Relaxed structures: Pnma YF3(010) on Fd-3m La2Hf2O7(110)

3 cells of YF3(010) on 1 of La2Hf2O7(110), with [101] along [1-10]; the film is strained by +1.0% and −2.7% in the plane and +1.0% along its normal. The learned potential PET-MAD placed the film on the substrate, for up to three pairs of terminations. DFT then relaxed up to 6 Å on each side of the interface, with the rest of the substrate held and the rest of the film rigid, and the same atoms of each slab alone.

The strained slab of Pnma YF3(010) alone (108 F and 36 Y atoms), relaxed in r2SCAN+rVV10:
144
Lattice="7.5917 0 0 0 10.7363 0 0 0 33.6" pbc="T T F"
F 4.632 0.451 6.888
F 6.608 3.025 6.888
F 2.101 4.029 6.888
F 4.077 6.603 6.887
F 7.162 7.608 6.888
F 1.547 10.182 6.888
F 0.889 1.849 8.104
F 4.148 2.609 8.102
F 5.951 5.427 8.103
F 1.618 6.188 8.103
F 3.42 9.006 8.102
F 6.679 9.766 8.104
Y 2.829 0.708 8.159
Y 6.249 1.24 8.158
Y 0.299 4.287 8.158
Y 3.719 4.818 8.158
Y 5.36 7.865 8.158
Y 1.188 8.397 8.158
F 4.617 0.396 9.487
F 6.551 3.028 9.487
F 2.086 3.975 9.487
F 4.021 6.607 9.487
F 7.147 7.555 9.488
F 1.489 10.186 9.486
F 6.954 0.655 10.311
F 2.514 1.567 10.311
F 4.423 4.235 10.311
F 7.576 5.145 10.311
F 1.892 7.813 10.311
F 5.046 8.723 10.311
Y 1.188 0.267 11.623
F 4.862 2.062 11.63
F 0.613 2.705 11.629
Y 2.756 3.417 11.623
Y 6.249 3.845 11.623
F 2.331 5.641 11.63
F 5.674 6.283 11.628
Y 0.225 6.996 11.623
Y 3.718 7.424 11.623
F 7.393 9.22 11.629
F 3.143 9.862 11.629
Y 5.286 10.575 11.623
F 6.954 0.68 12.914
F 2.534 1.557 12.912
F 4.424 4.258 12.914
F 0.004 5.135 12.912
F 1.893 7.837 12.914
F 5.065 8.714 12.912
F 4.64 0.363 13.782
F 6.529 3.064 13.783
F 2.11 3.942 13.782
F 3.998 6.643 13.783
F 7.171 7.521 13.782
F 1.468 10.222 13.783
Y 2.812 0.789 15.074
Y 6.313 1.201 15.074
F 0.857 1.923 15.073
F 4.206 2.556 15.076
Y 0.281 4.367 15.074
Y 3.783 4.78 15.074
F 5.918 5.502 15.073
F 1.676 6.135 15.076
Y 5.343 7.946 15.074
Y 1.252 8.359 15.074
F 3.388 9.081 15.073
F 6.737 9.714 15.076
F 4.639 0.364 16.366
F 6.526 3.064 16.365
F 2.109 3.943 16.366
F 3.996 6.643 16.365
F 7.17 7.522 16.366
F 1.465 10.222 16.365
F 6.955 0.677 17.234
F 2.534 1.556 17.234
F 4.424 4.256 17.234
F 0.003 5.135 17.234
F 1.894 7.835 17.234
F 5.064 8.714 17.234
Y 1.19 0.25 18.526
F 4.855 2.066 18.525
F 0.615 2.698 18.529
Y 2.75 3.419 18.526
Y 6.251 3.829 18.526
F 2.325 5.645 18.525
F 5.676 6.277 18.529
Y 0.219 6.998 18.526
Y 3.721 7.408 18.526
F 7.386 9.223 18.525
F 3.146 9.856 18.529
Y 5.28 10.576 18.526
F 6.954 0.68 19.818
F 2.534 1.557 19.817
F 4.424 4.258 19.818
F 0.004 5.135 19.817
F 1.893 7.837 19.818
F 5.065 8.714 19.817
F 4.64 0.363 20.686
F 6.529 3.064 20.687
F 2.11 3.942 20.686
F 3.998 6.643 20.687
F 7.171 7.521 20.686
F 1.468 10.222 20.687
Y 2.811 0.782 21.986
Y 6.312 1.199 21.987
F 0.859 1.924 21.975
F 4.207 2.556 21.974
Y 0.28 4.361 21.986
Y 3.781 4.778 21.987
F 5.92 5.503 21.975
F 1.676 6.135 21.974
Y 5.341 7.94 21.986
Y 1.251 8.357 21.987
F 3.39 9.081 21.975
F 6.737 9.714 21.974
F 4.642 0.383 23.291
F 6.551 3.056 23.294
F 2.111 3.962 23.291
F 4.02 6.635 23.294
F 7.172 7.541 23.291
F 1.49 10.214 23.294
F 6.976 0.65 24.129
F 2.511 1.592 24.126
F 4.446 4.228 24.129
F 7.572 5.171 24.126
F 1.915 7.807 24.129
F 5.042 8.75 24.126
Y 1.173 0.326 25.459
F 4.912 2.013 25.511
F 0.581 2.768 25.513
Y 2.806 3.383 25.457
Y 6.234 3.904 25.459
F 2.381 5.592 25.511
F 5.642 6.346 25.513
Y 0.276 6.962 25.457
Y 3.704 7.483 25.459
F 7.442 9.171 25.511
F 3.112 9.925 25.513
Y 5.337 10.541 25.457
F 6.954 0.594 26.735
F 2.45 1.59 26.739
F 4.423 4.173 26.735
F 7.511 5.169 26.739
F 1.893 7.752 26.735
F 4.98 8.748 26.739
